Relaxed structures from a DFT study of H2 adsorbed on Mo(110) precovered with 2.7 CH2CHCH2 per nm²

They can include metastable forms and reference structures, such as a clean host or a free molecule. Learned potentials proposed many of the starting structures, and made any amorphous part.

A slab (C9H17Mo64), relaxed in rev-vdW-DF2 with the first 32 atoms held:
90
Lattice="10.9074 0 0 -3.6358 10.2836 0 0 0 22.5" pbc="T T F"
Mo 0 0 6
Mo 2.727 0 6
Mo 5.454 0 6
Mo 8.181 0 6
Mo -0.909 2.571 6
Mo 1.818 2.571 6
Mo 4.545 2.571 6
Mo 7.272 2.571 6
Mo -1.818 5.142 6
Mo 0.909 5.142 6
Mo 3.636 5.142 6
Mo 6.363 5.142 6
Mo -2.727 7.713 6
Mo 0 7.713 6
Mo 2.727 7.713 6
Mo 5.454 7.713 6
Mo 0.909 1.285 8.226
Mo 3.636 1.285 8.226
Mo 6.363 1.285 8.226
Mo 9.089 1.285 8.226
Mo 0 3.856 8.226
Mo 2.727 3.856 8.226
Mo 5.454 3.856 8.226
Mo 8.181 3.856 8.226
Mo -0.909 6.427 8.226
Mo 1.818 6.427 8.226
Mo 4.545 6.427 8.226
Mo 7.272 6.427 8.226
Mo -1.818 8.998 8.226
Mo 0.909 8.998 8.226
Mo 3.636 8.998 8.226
Mo 6.363 8.998 8.226
Mo -1.812 5.135 10.437
Mo 3.629 5.142 10.427
Mo 2.74 0.01 10.462
Mo 8.165 0.011 10.473
Mo -0.909 2.574 10.477
Mo 1.801 2.562 10.469
Mo 4.549 2.568 10.489
Mo 7.281 2.576 10.468
Mo 0.917 5.135 10.472
Mo 6.355 5.128 10.465
Mo -2.721 7.696 10.452
Mo 0.002 7.726 10.465
Mo 2.738 7.715 10.48
Mo 5.459 7.715 10.457
Mo 1.831 10.269 10.455
Mo 7.269 10.275 10.457
Mo 3.66 1.233 12.601
Mo 9.143 1.214 12.638
Mo 5.449 3.895 12.605
Mo -0.046 3.953 12.645
Mo -0.86 6.436 12.619
Mo 1.842 6.391 12.609
Mo 7.323 6.457 12.628
Mo 0.899 8.971 12.632
Mo 3.633 9.005 12.639
Mo 6.361 9.009 12.58
Mo 0.914 1.317 12.652
Mo 6.356 1.319 12.73
Mo 2.747 3.817 12.711
Mo 8.182 3.859 12.65
Mo 4.567 6.433 12.652
Mo -1.835 8.995 12.697
C 2.385 2.146 14.386
C 6.724 3.017 14.399
C 7.616 8.129 14.374
C 7.655 0.709 14.524
C 1.47 4.457 14.51
H 4.85 6.244 14.511
H 4.394 7.009 14.452
C -0.806 7.995 14.491
H 7.515 7.011 14.637
H 8.705 1.121 14.701
H 1.358 1.694 14.651
H 7.752 3.477 14.654
H 0.422 4.049 14.707
H -0.868 6.873 14.693
H 3.17 1.467 14.812
H 5.944 3.688 14.839
C -2.027 8.719 14.836
H 6.727 8.66 14.805
C 6.587 1.633 14.871
C 2.539 3.528 14.855
H 1.545 5.459 14.976
H 0.124 8.381 14.956
H 3.956 9.993 14.993
H 5.811 1.365 15.592
H 3.32 3.793 15.571
H -2.026 9.537 15.56

A slab (C9H17Mo64), relaxed in rev-vdW-DF2 with the first 32 atoms held:
90
Lattice="10.9074 0 0 -3.6358 10.2836 0 0 0 22.5" pbc="T T F"
Mo 0 0 6
Mo 2.727 0 6
Mo 5.454 0 6
Mo 8.181 0 6
Mo -0.909 2.571 6
Mo 1.818 2.571 6
Mo 4.545 2.571 6
Mo 7.272 2.571 6
Mo -1.818 5.142 6
Mo 0.909 5.142 6
Mo 3.636 5.142 6
Mo 6.363 5.142 6
Mo -2.727 7.713 6
Mo 0 7.713 6
Mo 2.727 7.713 6
Mo 5.454 7.713 6
Mo 0.909 1.285 8.226
Mo 3.636 1.285 8.226
Mo 6.363 1.285 8.226
Mo 9.089 1.285 8.226
Mo 0 3.856 8.226
Mo 2.727 3.856 8.226
Mo 5.454 3.856 8.226
Mo 8.181 3.856 8.226
Mo -0.909 6.427 8.226
Mo 1.818 6.427 8.226
Mo 4.545 6.427 8.226
Mo 7.272 6.427 8.226
Mo -1.818 8.998 8.226
Mo 0.909 8.998 8.226
Mo 3.636 8.998 8.226
Mo 6.363 8.998 8.226
Mo 2.746 0.006 10.449
Mo 8.177 -0.001 10.429
Mo -0.91 2.592 10.457
Mo 1.807 2.564 10.452
Mo 4.526 2.569 10.476
Mo 7.278 2.57 10.473
Mo 0.925 5.145 10.455
Mo 3.646 5.146 10.462
Mo 9.084 5.147 10.472
Mo 6.358 5.153 10.456
Mo -0.024 7.733 10.489
Mo 2.719 7.704 10.46
Mo 5.454 7.729 10.469
Mo 8.163 7.701 10.463
Mo -3.625 10.273 10.493
Mo 1.823 10.272 10.473
Mo 0.939 1.28 12.59
Mo 3.649 1.315 12.605
Mo 6.394 1.285 12.61
Mo -0.041 3.824 12.645
Mo 5.46 3.812 12.627
Mo 8.062 3.854 12.635
Mo -0.892 6.359 12.607
Mo 1.755 6.45 12.597
Mo 4.53 6.389 12.635
Mo 7.256 6.46 12.647
Mo 6.321 9.004 12.619
Mo 9.122 1.28 12.698
Mo 2.715 3.89 12.71
Mo -1.847 9.033 12.743
Mo 0.89 8.96 12.665
Mo 3.631 9.014 12.654
C -0.341 2.16 14.38
C 3.032 5.558 14.377
C -2.01 7.287 14.389
C 8.086 2.252 14.499
C 4.005 3.275 14.518
H 4.117 8.876 14.489
H 3.256 9.052 14.52
H -0.255 3.279 14.648
H 4.05 6.033 14.637
H -1.134 6.577 14.648
C -0.461 9.252 14.621
H 8.121 3.375 14.699
H 5.036 3.724 14.707
H 0.561 1.641 14.801
C 9.316 1.55 14.846
H 2.23 6.219 14.8
H 7.965 6.843 14.823
H 0.415 8.541 14.757
C 2.909 4.176 14.851
C -1.762 8.649 14.888
H 7.163 1.849 14.961
H 3.964 2.278 14.991
H -0.291 10.197 15.152
H 9.327 0.727 15.564
H 2.129 3.897 15.564
H -2.446 9.099 15.612

A slab (C9H17Mo64), relaxed in rev-vdW-DF2 with the first 32 atoms held:
90
Lattice="10.9074 0 0 -3.6358 10.2836 0 0 0 22.5" pbc="T T F"
Mo 0 0 6
Mo 2.727 0 6
Mo 5.454 0 6
Mo 8.181 0 6
Mo -0.909 2.571 6
Mo 1.818 2.571 6
Mo 4.545 2.571 6
Mo 7.272 2.571 6
Mo -1.818 5.142 6
Mo 0.909 5.142 6
Mo 3.636 5.142 6
Mo 6.363 5.142 6
Mo -2.727 7.713 6
Mo 0 7.713 6
Mo 2.727 7.713 6
Mo 5.454 7.713 6
Mo 0.909 1.285 8.226
Mo 3.636 1.285 8.226
Mo 6.363 1.285 8.226
Mo 9.089 1.285 8.226
Mo 0 3.856 8.226
Mo 2.727 3.856 8.226
Mo 5.454 3.856 8.226
Mo 8.181 3.856 8.226
Mo -0.909 6.427 8.226
Mo 1.818 6.427 8.226
Mo 4.545 6.427 8.226
Mo 7.272 6.427 8.226
Mo -1.818 8.998 8.226
Mo 0.909 8.998 8.226
Mo 3.636 8.998 8.226
Mo 6.363 8.998 8.226
Mo -1.815 5.141 10.446
Mo 8.152 7.697 10.449
Mo 0.006 0.003 10.488
Mo 2.738 0.029 10.451
Mo -0.909 2.582 10.461
Mo 1.801 2.574 10.459
Mo 4.524 2.588 10.485
Mo 7.27 2.554 10.459
Mo 0.925 5.128 10.47
Mo 6.349 5.138 10.484
Mo 3.635 5.157 10.469
Mo 0.003 7.728 10.478
Mo 2.736 7.705 10.451
Mo 5.445 7.717 10.452
Mo 1.824 10.279 10.471
Mo 4.548 10.264 10.465
Mo 0.873 1.288 12.619
Mo 3.601 1.267 12.617
Mo 6.303 1.309 12.592
Mo 5.489 3.844 12.623
Mo 0.007 3.878 12.638
Mo -0.917 6.429 12.577
Mo 1.742 6.45 12.635
Mo 4.538 6.426 12.649
Mo 7.271 6.513 12.636
Mo 0.926 8.95 12.632
Mo 3.646 9.008 12.646
Mo 6.399 9.016 12.63
Mo 9.043 1.288 12.716
Mo 2.748 3.852 12.717
Mo 8.197 3.905 12.655
Mo -1.806 9.015 12.723
C 7.575 0.407 14.377
H 8.889 4.031 14.391
C 4.206 4.749 14.393
C -1.891 7.381 14.436
C 10.054 0.303 14.512
H 7.984 4.137 14.503
C 1.719 4.846 14.501
C -0.379 9.404 14.536
H 3.83 9.575 14.646
H 4.288 5.87 14.653
H 1.758 5.972 14.694
H -1.006 6.685 14.661
H 0.529 8.733 14.719
H 6.383 9.46 14.694
H 6.677 0.943 14.788
H 5.097 4.232 14.835
C 8.825 1 14.857
C 2.948 4.147 14.857
H 8.099 6.942 14.891
C -1.657 8.766 14.872
H 3.404 0.093 15.036
H 0.073 0.705 14.967
H 0.793 4.451 14.966
H 8.811 1.834 15.562
H 2.957 3.327 15.578
H -2.318 9.222 15.613

A slab (C9H17Mo64), relaxed in rev-vdW-DF2 with the first 32 atoms held:
90
Lattice="10.9074 0 0 -3.6358 10.2836 0 0 0 22.5" pbc="T T F"
Mo 0 0 6
Mo 2.727 0 6
Mo 5.454 0 6
Mo 8.181 0 6
Mo -0.909 2.571 6
Mo 1.818 2.571 6
Mo 4.545 2.571 6
Mo 7.272 2.571 6
Mo -1.818 5.142 6
Mo 0.909 5.142 6
Mo 3.636 5.142 6
Mo 6.363 5.142 6
Mo -2.727 7.713 6
Mo 0 7.713 6
Mo 2.727 7.713 6
Mo 5.454 7.713 6
Mo 0.909 1.285 8.226
Mo 3.636 1.285 8.226
Mo 6.363 1.285 8.226
Mo 9.089 1.285 8.226
Mo 0 3.856 8.226
Mo 2.727 3.856 8.226
Mo 5.454 3.856 8.226
Mo 8.181 3.856 8.226
Mo -0.909 6.427 8.226
Mo 1.818 6.427 8.226
Mo 4.545 6.427 8.226
Mo 7.272 6.427 8.226
Mo -1.818 8.998 8.226
Mo 0.909 8.998 8.226
Mo 3.636 8.998 8.226
Mo 6.363 8.998 8.226
Mo -0.911 2.585 10.449
Mo 4.552 2.564 10.438
Mo 3.638 5.123 10.45
Mo 2.738 0.005 10.47
Mo 5.455 0.001 10.475
Mo 1.821 2.553 10.457
Mo 7.276 2.565 10.467
Mo -1.814 5.148 10.476
Mo 0.911 5.131 10.468
Mo 6.362 5.157 10.469
Mo -2.717 7.699 10.453
Mo -0.014 7.724 10.47
Mo 2.724 7.703 10.454
Mo 5.464 7.722 10.459
Mo -3.633 10.282 10.489
Mo 4.53 10.278 10.469
Mo 0.886 1.348 12.603
Mo 3.638 1.286 12.646
Mo 6.317 1.378 12.645
Mo 8.232 3.82 12.611
Mo 0.012 3.856 12.61
Mo 2.747 3.886 12.631
Mo 5.499 3.856 12.61
Mo -0.899 6.418 12.624
Mo 1.806 6.438 12.591
Mo 7.259 6.402 12.63
Mo 0.964 8.927 12.64
Mo 6.389 8.944 12.601
Mo 3.64 9.027 12.646
Mo 9.102 1.241 12.73
Mo 4.524 6.422 12.696
Mo -1.82 9.033 12.728
C 2.173 0.446 14.376
C 3.081 5.558 14.378
C 5.102 9.842 14.389
C 7.815 1.867 14.529
C 5.569 5.422 14.477
C -0.528 8.429 14.531
H 3.195 0.917 14.639
H 2.974 4.44 14.639
H 4.077 9.38 14.648
H 6.767 1.46 14.717
H 5.51 4.299 14.675
H 0.52 8.846 14.706
H 1.383 1.123 14.797
H 2.199 6.087 14.82
C 4.35 6.143 14.833
H 5.889 9.164 14.812
C 8.882 0.936 14.87
H 6.5 5.806 14.943
C -1.598 9.355 14.867
H 7.891 2.866 14.996
H -0.588 7.433 15.005
H 9.663 1.2 15.587
H 4.357 6.958 15.562
H -2.378 9.092 15.586
H 4.514 2.516 16.298
H 4.511 2.669 17.035

A slab (C9H17Mo64), relaxed in rev-vdW-DF2 with the first 32 atoms held:
90
Lattice="10.9074 0 0 -3.6358 10.2836 0 0 0 25" pbc="T T F"
Mo 0 0 6
Mo 2.727 0 6
Mo 5.454 0 6
Mo 8.181 0 6
Mo -0.909 2.571 6
Mo 1.818 2.571 6
Mo 4.545 2.571 6
Mo 7.272 2.571 6
Mo -1.818 5.142 6
Mo 0.909 5.142 6
Mo 3.636 5.142 6
Mo 6.363 5.142 6
Mo -2.727 7.713 6
Mo 0 7.713 6
Mo 2.727 7.713 6
Mo 5.454 7.713 6
Mo 0.909 1.285 8.226
Mo 3.636 1.285 8.226
Mo 6.363 1.285 8.226
Mo 9.089 1.285 8.226
Mo 0 3.856 8.226
Mo 2.727 3.856 8.226
Mo 5.454 3.856 8.226
Mo 8.181 3.856 8.226
Mo -0.909 6.427 8.226
Mo 1.818 6.427 8.226
Mo 4.545 6.427 8.226
Mo 7.272 6.427 8.226
Mo -1.818 8.998 8.226
Mo 0.909 8.998 8.226
Mo 3.636 8.998 8.226
Mo 6.363 8.998 8.226
Mo 8.179 0.014 10.449
Mo -0.902 10.277 10.438
Mo 1.82 2.554 10.45
Mo 4.544 2.585 10.47
Mo 7.274 2.579 10.475
Mo 9.999 2.56 10.467
Mo 0.906 5.132 10.455
Mo 6.373 5.129 10.455
Mo 3.646 5.151 10.459
Mo 9.075 5.152 10.471
Mo -2.714 7.717 10.47
Mo 0.002 7.715 10.474
Mo 2.713 7.707 10.469
Mo 5.457 7.711 10.489
Mo 1.825 10.277 10.469
Mo 7.276 10.266 10.458
Mo 6.416 1.249 12.611
Mo 0.932 1.315 12.632
Mo 3.679 1.286 12.611
Mo 9.1 1.287 12.609
Mo 5.442 3.834 12.633
Mo 8.19 3.85 12.623
Mo -0.011 3.866 12.593
Mo -0.851 6.359 12.64
Mo 4.571 6.372 12.601
Mo 1.822 6.456 12.647
Mo -1.815 9.001 12.648
Mo 0.863 9.091 12.646
Mo 6.34 9.061 12.603
Mo 2.707 3.852 12.7
Mo 7.27 6.463 12.733
Mo 3.65 8.955 12.731
C 1.264 2.987 14.38
C 3.285 7.275 14.388
C 7.628 8.161 14.375
C 3.751 2.847 14.482
C 8.568 5.863 14.531
C 2.364 9.583 14.528
H 1.159 1.868 14.64
H 2.26 6.814 14.647
H -2.259 8.638 14.64
H 3.688 1.725 14.681
H -1.292 6.282 14.705
H 1.314 9.179 14.717
H 0.38 3.515 14.823
C 2.532 3.572 14.836
H 4.072 6.596 14.811
H 6.837 8.836 14.798
H 4.683 3.23 14.946
C 7.497 6.787 14.87
C 3.43 8.653 14.871
H 6.077 0.301 14.993
H 8.509 4.868 15.007
H 2.54 4.387 15.565
H 6.72 6.524 15.593
H 4.21 8.915 15.59
H -0.017 0.512 16.968
H -3.194 10.254 17.216

A slab (C9H17Mo64), relaxed in rev-vdW-DF2 with the first 32 atoms held:
90
Lattice="10.9074 0 0 -3.6358 10.2836 0 0 0 25" pbc="T T F"
Mo 0 0 6
Mo 2.727 0 6
Mo 5.454 0 6
Mo 8.181 0 6
Mo -0.909 2.571 6
Mo 1.818 2.571 6
Mo 4.545 2.571 6
Mo 7.272 2.571 6
Mo -1.818 5.142 6
Mo 0.909 5.142 6
Mo 3.636 5.142 6
Mo 6.363 5.142 6
Mo -2.727 7.713 6
Mo 0 7.713 6
Mo 2.727 7.713 6
Mo 5.454 7.713 6
Mo 0.909 1.285 8.226
Mo 3.636 1.285 8.226
Mo 6.363 1.285 8.226
Mo 9.089 1.285 8.226
Mo 0 3.856 8.226
Mo 2.727 3.856 8.226
Mo 5.454 3.856 8.226
Mo 8.181 3.856 8.226
Mo -0.909 6.427 8.226
Mo 1.818 6.427 8.226
Mo 4.545 6.427 8.226
Mo 7.272 6.427 8.226
Mo -1.818 8.998 8.226
Mo 0.909 8.998 8.226
Mo 3.636 8.998 8.226
Mo 6.363 8.998 8.226
Mo -0.002 0.017 10.449
Mo 4.546 2.557 10.449
Mo 9.991 2.578 10.437
Mo 2.727 0.011 10.468
Mo 1.814 2.589 10.458
Mo 7.266 2.577 10.468
Mo 0.896 5.137 10.469
Mo 3.633 5.144 10.488
Mo 6.377 5.148 10.468
Mo 9.088 5.139 10.475
Mo -2.725 7.722 10.455
Mo 0.014 7.702 10.471
Mo 2.716 7.727 10.454
Mo 5.444 7.704 10.459
Mo 1.815 10.277 10.475
Mo 4.546 10.269 10.47
Mo 0.887 1.258 12.632
Mo 3.624 1.283 12.609
Mo 6.312 1.32 12.612
Mo 9.046 1.286 12.611
Mo 2.75 3.795 12.603
Mo 8.226 3.763 12.645
Mo -0.001 3.853 12.65
Mo 7.268 6.399 12.646
Mo -0.967 6.496 12.639
Mo 4.519 6.482 12.6
Mo -1.806 8.989 12.593
Mo 0.898 9.004 12.626
Mo 3.647 9.023 12.631
Mo 5.441 3.899 12.729
Mo 1.821 6.392 12.729
Mo 6.383 9.003 12.7
C 1.464 4.702 14.377
C 5.805 5.579 14.388
C -3.078 9.867 14.381
C 6.724 3.267 14.526
C 0.527 7.004 14.524
C 5.341 10.009 14.483
H 0.663 0.702 14.641
H 0.443 4.228 14.643
H 6.83 6.038 14.648
H 9.041 0.848 14.681
H 7.773 3.671 14.718
H -0.52 6.587 14.703
H 2.255 4.028 14.799
H 5.019 6.258 14.811
H -2.196 9.339 14.825
C 6.559 9.283 14.836
C 5.658 4.2 14.869
C 1.597 6.078 14.867
H 4.409 9.626 14.948
H 6.644 2.265 14.989
H 0.589 8.002 14.995
H 4.877 3.939 15.587
H 2.375 6.342 15.588
H 6.551 8.465 15.561
H 1.798 2.456 17.043
H 2.514 2.246 17.126
